Relaxed point defects in AgVO3 (C2/c)

Each is one defect in a periodic cell, named by the atoms that it adds and removes. Nearby atoms may have rearranged, and its site needn't be the most stable one. Unless it was free, the lattice is the bulk crystal's, which may come from another functional.

Ag in place of one O atom (Ag13O35V12, charge +1), loosely relaxed in r2SCAN:
60
Lattice="0 -9.9832 0 -8.7399 0 -5.2771 7.3311 -4.9916 -5.4984" pbc="T T T"
Ag -2.297 -5.503 -9.662
V 0.155 -9.377 -9.609
Ag -0.567 -13.357 -9.143
O -3.307 -7.503 -9.047
O -3.953 -4.162 -8.851
O -0.898 -9.568 -8.182
O -3.703 -10.128 -7.95
O 1.756 -5.343 -7.847
O 3.74 -7.36 -7.497
O 4.107 -10.795 -7.354
O -1.186 -12.258 -7.312
O -0.93 -5.687 -7.286
V 4.025 -5.78 -7.02
Ag -2.705 -7.203 -6.9
Ag -2.806 -4.057 -6.918
V -0.872 -10.704 -6.797
Ag 2.388 -9.104 -6.759
V -4.745 -10.715 -6.667
V -6.261 -6.08 -6.708
Ag 2.382 -12.231 -6.624
V 0.563 -5.772 -6.538
O -4.663 -6.035 -6.215
O -4.257 -2.266 -6.182
O 0.676 -10.635 -6.14
O 0.82 -7.351 -6.054
O -1.963 -10.21 -5.464
O 3.189 -5.375 -5.502
O 5.921 -9.771 -5.423
O -4.757 -9.419 -5.331
O -7.271 -5.74 -5.262
O 0.553 -4.567 -5.216
O -7.466 -2.941 -4.924
O -2.154 -7.515 -4.689
O -2.163 -4.154 -4.697
O 3.344 -9.093 -4.632
O 2.747 -12.638 -4.507
Ag -6.98 -0.848 -4.493
V -1.877 -9.054 -4.113
V 4.935 -9.07 -4.131
Ag -3.787 -5.835 -4.099
V 3.208 -4.212 -4.097
Ag -3.937 -2.603 -4.107
Ag 1.448 -7.706 -4.018
V -0.642 -4.095 -3.973
Ag 1.377 -10.77 -3.924
V -5.069 -9.142 -3.642
O -5.607 -4.357 -3.523
O -0.334 -2.538 -3.453
O -0.388 -9.17 -3.378
O -5.45 -7.568 -3.32
O -3.288 -9.482 -2.961
O -0.602 -5.294 -2.657
O 2.263 -4.847 -2.719
O 2.079 -7.627 -1.951
O 2.424 -10.807 -1.923
V -1.622 -5.898 -1.32
Ag 0.16 -2.07 -1.342
O -1.704 -0.714 -1.117
Ag 0.421 -9.04 -0.983
O -1.253 -7.461 -0.952

Ag in place of one O atom (Ag13O35V12, charge +3), loosely relaxed in r2SCAN:
60
Lattice="0 -9.9832 0 -8.7399 0 -5.2771 7.3311 -4.9916 -5.4984" pbc="T T T"
O -0.566 -7.457 -9.866
Ag -1.685 -12.587 -9.425
V -0.054 -8.99 -9.444
Ag -2.129 -5.815 -9.348
Ag 1.11 -11.59 -9.129
O -3.672 -7.757 -8.982
O -3.551 -4.004 -9.047
O 1.495 -8.979 -8.791
O -1.087 -9.741 -8.174
O -3.963 -10.4 -7.969
O 1.528 -5.059 -7.951
O -1.392 -12.534 -7.373
O 3.947 -7.218 -7.417
O -1.114 -5.712 -7.159
Ag -2.812 -7.495 -7.01
V -0.988 -10.97 -6.86
V 4.417 -5.679 -6.938
Ag 2.57 -11.759 -6.823
Ag 2.359 -8.836 -6.726
V -6.094 -5.692 -6.654
Ag -2.901 -4.166 -6.663
V -4.94 -10.959 -6.594
V 0.441 -5.634 -6.557
O 0.628 -11.029 -6.356
O -4.53 -2.522 -6.109
O 0.895 -7.139 -6.005
O -4.529 -5.727 -5.955
O 3.37 -5.098 -5.596
O -1.975 -10.531 -5.48
O 5.734 -9.909 -5.446
O -7.233 -5.18 -5.322
O 0.47 -4.454 -5.225
O -4.825 -9.812 -5.136
O -2.211 -7.75 -4.94
O 3.097 -12.452 -4.65
O 3.056 -9.336 -4.664
O -7.416 -9.404 -4.534
O -2.159 -4.217 -4.33
V -1.833 -9.219 -4.225
V 3.554 -4.007 -4.201
V 4.652 -9.318 -4.123
Ag 1.372 -10.966 -4.028
Ag -3.591 -6.086 -4.031
Ag -3.888 -2.618 -4.012
V -5.905 -9.207 -3.944
Ag 1.486 -7.474 -3.887
V -0.562 -4.085 -3.827
O -0.238 -9.2 -3.71
O -0.242 -2.525 -3.308
O -2.902 -9.532 -2.842
O 2.633 -4.59 -2.762
O -0.304 -5.32 -2.527
O -2.795 -6.437 -2.041
O 2.198 -10.925 -1.772
O 2.257 -7.241 -1.834
Ag 0.591 -9.26 -1.535
V -1.324 -6.05 -1.279
Ag 0.3 -2.395 -1.205
O -1.36 -0.729 -0.828
O -0.602 -7.468 -0.719

Ag in place of one O atom (Ag13O35V12, charge -1), loosely relaxed in r2SCAN:
60
Lattice="0 -9.9832 0 -8.7399 0 -5.2771 7.3311 -4.9916 -5.4984" pbc="T T T"
Ag -2.283 -5.461 -9.739
V 0.189 -9.385 -9.615
Ag -0.526 -13.382 -9.151
O -3.229 -7.462 -8.973
O -3.976 -4.254 -8.804
O -0.845 -9.515 -8.152
O -3.687 -10.124 -7.99
O 1.88 -5.224 -7.662
O 3.641 -7.412 -7.523
O -1.177 -12.218 -7.354
O 4.066 -10.751 -7.306
O -0.905 -5.588 -7.246
V 3.85 -5.82 -7.009
Ag -2.732 -4.035 -6.921
V -0.833 -10.684 -6.801
Ag -2.672 -7.129 -6.834
Ag 2.363 -12.397 -6.718
V -4.727 -10.743 -6.682
Ag 2.367 -9.141 -6.733
V -6.31 -6.073 -6.712
V 0.596 -5.746 -6.529
O -4.713 -6.077 -6.223
O -4.18 -2.293 -6.212
O 0.722 -10.671 -6.138
O 0.799 -7.362 -6.114
O -1.911 -10.226 -5.466
O -4.588 -9.392 -5.473
O 5.933 -9.701 -5.426
O 3.149 -5.557 -5.355
O -7.312 -5.748 -5.267
O 0.544 -4.595 -5.14
O -7.358 -2.96 -4.949
O 2.802 -12.718 -4.62
O 3.387 -8.982 -4.602
O -2.123 -7.506 -4.649
O -2.185 -4.125 -4.636
Ag -6.932 -0.805 -4.587
V -1.893 -9.07 -4.1
V 4.977 -9.011 -4.099
Ag 1.401 -7.765 -4.072
Ag -3.796 -5.886 -4.095
V 3.197 -4.28 -4.085
Ag -4.057 -2.506 -4.123
Ag 1.412 -10.825 -3.96
V -0.656 -4.11 -3.926
V -5.01 -9.14 -3.768
O -5.562 -4.415 -3.556
O -5.544 -7.598 -3.365
O -0.301 -2.575 -3.375
O -0.408 -9.21 -3.35
O -3.287 -9.522 -2.99
O 2.218 -4.801 -2.681
O -0.628 -5.336 -2.634
O 2.448 -10.884 -2
O 1.993 -7.595 -1.995
V -1.663 -5.863 -1.281
Ag 0.135 -1.855 -1.304
O -1.869 -0.692 -1.172
Ag 0.36 -8.987 -0.977
O -1.336 -7.423 -0.879

Ag in place of one O atom (Ag13O35V12, charge +2, atomic moments summing to 0.8 μB), loosely relaxed in r2SCAN:
60
Lattice="0 -9.9832 0 -8.7399 0 -5.2771 7.3311 -4.9916 -5.4984" pbc="T T T"
O -0.489 -7.473 -9.889
Ag -1.741 -12.642 -9.423
V -0.02 -9.014 -9.445
Ag -2.092 -5.83 -9.338
Ag 1.069 -11.718 -9.154
O -3.658 -7.724 -8.966
O -3.625 -4.058 -8.966
O 1.541 -9.033 -8.816
O -1.073 -9.688 -8.16
O -3.907 -10.404 -7.999
O 1.585 -5.188 -7.922
O 3.992 -7.227 -7.419
O -1.398 -12.463 -7.349
O -1.079 -5.725 -7.165
Ag -2.862 -7.456 -6.969
V 4.413 -5.679 -6.925
Ag 2.533 -11.843 -6.812
V -0.996 -10.912 -6.832
Ag 2.404 -8.896 -6.754
V -6.161 -5.713 -6.671
Ag -2.887 -4.175 -6.67
V -4.901 -10.948 -6.626
V 0.472 -5.685 -6.548
O 0.609 -10.952 -6.311
O -4.514 -2.513 -6.129
O 0.879 -7.204 -5.99
O -4.601 -5.718 -6.002
O 3.364 -5.142 -5.574
O -2.011 -10.484 -5.454
O 5.759 -9.834 -5.465
O -7.27 -5.213 -5.315
O -4.767 -9.777 -5.209
O 0.524 -4.467 -5.241
O -2.249 -7.694 -4.901
O 3.099 -9.33 -4.678
O 3.089 -12.47 -4.647
O -7.388 -9.404 -4.505
O -2.103 -4.198 -4.378
V -1.886 -9.175 -4.202
V 3.506 -4.034 -4.18
V 4.691 -9.29 -4.129
Ag 1.37 -10.925 -4.032
Ag -3.645 -5.983 -4.036
Ag -3.863 -2.618 -4.022
V -5.849 -9.326 -3.931
Ag 1.482 -7.513 -3.901
V -0.516 -4.083 -3.849
O -0.3 -9.175 -3.671
O -0.217 -2.526 -3.307
O -2.951 -9.505 -2.814
O 2.532 -4.591 -2.768
O -0.297 -5.32 -2.547
O -2.816 -6.366 -2.043
O 2.242 -10.905 -1.83
O 2.206 -7.272 -1.849
Ag 0.585 -9.242 -1.504
V -1.341 -6.014 -1.291
Ag 0.329 -2.363 -1.209
O -1.358 -0.689 -0.823
O -0.656 -7.438 -0.73

V in place of one Ag atom (Ag11O36V13, charge +4), loosely relaxed in r2SCAN:
60
Lattice="0 -9.9832 0 -8.7399 0 -5.2771 7.3311 -4.9916 -5.4984" pbc="T T T"
O -0.443 -14.053 -9.809
V 0.295 -9.095 -9.529
V -1.899 -13.161 -9.419
Ag -1.909 -6.356 -9.424
O -3.348 -4.087 -9.038
O -3.823 -7.518 -8.829
O -0.896 -9.476 -8.192
O -1.598 -12.226 -8.018
O -3.888 -10.221 -7.959
O 1.41 -5.216 -7.995
O 4.179 -7.306 -7.386
O -1.248 -5.669 -7.19
O 4.543 -11.079 -7.149
V -1.09 -10.751 -7.035
V 4.594 -5.749 -6.943
Ag 2.47 -11.759 -6.773
Ag 2.463 -8.849 -6.793
Ag -2.952 -7.447 -6.773
V -6.3 -5.897 -6.771
V -4.837 -10.884 -6.58
V 0.339 -5.752 -6.63
O 0.393 -11.076 -6.415
Ag -3.041 -4.367 -6.443
O 0.754 -7.309 -6.188
O -4.766 -6.049 -6.156
O -4.249 -2.418 -6.144
O -2.098 -10.267 -5.695
O 3.515 -5.215 -5.583
O 6.53 -12.219 -5.536
O 5.826 -9.469 -5.379
O -7.257 -5.23 -5.398
O -5.004 -9.7 -5.183
O 0.474 -4.65 -5.232
O 3.077 -12.648 -4.669
O -2.293 -7.563 -4.669
O 3.065 -9.255 -4.641
O -7.334 -2.53 -4.517
O -2.099 -4.213 -4.286
V -1.9 -9.133 -4.244
V 3.597 -4.147 -4.215
Ag 1.403 -10.91 -4.124
Ag 1.356 -7.465 -4.071
V 4.63 -9.092 -4.045
Ag -3.753 -2.471 -4.005
V -5.981 -9.13 -3.857
Ag -3.805 -5.918 -3.94
O -0.298 -9.202 -3.782
V -0.496 -4.148 -3.826
O -5.459 -7.651 -3.391
O -5.469 -4.259 -3.443
O -0.1 -2.578 -3.402
O 2.614 -4.725 -2.898
O -2.876 -9.64 -2.844
O -0.301 -5.282 -2.376
O 2.365 -11.037 -1.907
O 1.854 -7.414 -1.935
Ag 0.644 -9.354 -1.611
Ag 0.552 -2.457 -1.301
V -1.306 -5.758 -1.031
O -1.15 -0.678 -0.886

V in place of one Ag atom (Ag11O36V13, charge +3, atomic moments summing to 0.9 μB), loosely relaxed in r2SCAN:
60
Lattice="0 -9.9832 0 -8.7399 0 -5.2771 7.3311 -4.9916 -5.4984" pbc="T T T"
O -0.393 -14.063 -9.799
V 0.285 -9.102 -9.512
V -1.899 -13.139 -9.422
Ag -1.905 -6.293 -9.426
O -3.403 -4.089 -9.049
O -3.816 -7.521 -8.852
O -0.89 -9.49 -8.177
O -3.899 -10.213 -7.957
O 1.443 -5.214 -7.977
O -1.588 -12.252 -7.926
O 4.169 -7.308 -7.386
O -1.218 -5.663 -7.206
V -1.083 -10.789 -7.02
V 4.566 -5.746 -6.942
Ag 2.467 -11.787 -6.776
Ag 2.465 -8.879 -6.79
Ag -2.929 -7.441 -6.807
V -6.27 -5.875 -6.764
V -4.866 -10.863 -6.582
V 0.363 -5.75 -6.63
Ag -3.005 -4.307 -6.489
O 0.396 -11.093 -6.373
O 0.758 -7.313 -6.186
O -4.727 -6.005 -6.156
O -4.309 -2.402 -6.139
O -2.11 -10.304 -5.678
O 6.521 -12.25 -5.638
O 3.485 -5.207 -5.597
O 5.824 -9.488 -5.389
O -7.243 -5.223 -5.394
O -4.992 -9.687 -5.186
O 0.486 -4.654 -5.224
O 3.087 -12.622 -4.667
O 3.076 -9.258 -4.653
O -2.286 -7.589 -4.704
O -7.335 -2.533 -4.5
V -1.902 -9.153 -4.253
O -2.092 -4.228 -4.302
V 3.59 -4.131 -4.215
Ag 1.396 -10.921 -4.113
V 4.643 -9.101 -4.059
Ag 1.374 -7.485 -4.067
Ag -3.766 -2.49 -4.009
V -5.977 -9.119 -3.855
Ag -3.795 -5.93 -3.949
O -0.305 -9.216 -3.769
V -0.495 -4.167 -3.819
O -5.474 -7.629 -3.393
O -5.475 -4.257 -3.429
O -0.109 -2.601 -3.372
O -2.886 -9.64 -2.85
O 2.604 -4.707 -2.889
O -0.29 -5.315 -2.392
O 2.327 -10.989 -1.904
O 1.911 -7.394 -1.937
O -2.794 -6.099 -1.694
Ag 0.605 -9.29 -1.572
Ag 0.526 -2.446 -1.272
V -1.315 -5.796 -1.047
O -1.183 -0.67 -0.872
